Relaxed structures: F-43m GaN(110) on Pnma YF3(010)

2 cells of GaN(110) on 1 of YF3(010), with [001] along [001]; the film is strained by +0.2% and −3.5% in the plane and +1.6% along its normal. The learned potential PET-MAD placed the film on the substrate, for up to three pairs of terminations. DFT then relaxed up to 6 Å on each side of the interface, with the rest of the substrate held and the rest of the film rigid, and the same atoms of each slab alone.

The strained slab of F-43m GaN(110) alone (24 Ga and 24 N atoms), relaxed in r2SCAN+rVV10:
48
Lattice="4.3396 0 0 0 6.3697 0 0 0 32" pbc="T T F"
N 3.364 0.852 7.095
N 3.364 4.037 7.095
Ga 2.473 2.444 7.318
Ga 2.473 5.629 7.318
Ga 0.104 0.852 8.706
N 1.178 2.444 8.742
Ga 0.104 4.037 8.706
N 1.178 5.629 8.742
N 3.362 0.852 10.352
Ga 2.269 2.445 10.369
N 3.362 4.037 10.352
Ga 2.269 5.629 10.369
Ga 0.092 0.852 11.962
N 1.185 2.445 11.968
Ga 0.092 4.037 11.962
N 1.185 5.63 11.968
N 3.357 0.852 13.575
Ga 2.264 2.445 13.575
N 3.357 4.037 13.575
Ga 2.264 5.63 13.575
Ga 0.094 0.852 15.19
N 1.188 2.445 15.189
Ga 0.094 4.037 15.19
N 1.188 5.63 15.189
N 3.357 0.852 16.804
Ga 2.264 2.445 16.804
N 3.357 4.037 16.804
Ga 2.264 5.63 16.804
Ga 0.094 0.852 18.419
N 1.188 2.445 18.419
Ga 0.094 4.037 18.419
N 1.188 5.63 18.419
N 3.357 0.852 20.033
Ga 2.264 2.445 20.034
N 3.357 4.037 20.033
Ga 2.264 5.63 20.034
Ga 0.103 0.852 21.625
N 1.196 2.445 21.65
Ga 0.103 4.037 21.625
N 1.196 5.629 21.65
N 3.351 0.852 23.254
Ga 2.276 2.445 23.293
N 3.351 4.037 23.254
Ga 2.276 5.63 23.293
Ga 0.306 0.851 24.672
Ga 0.306 4.036 24.672
N 1.191 2.443 24.899
N 1.191 5.628 24.899
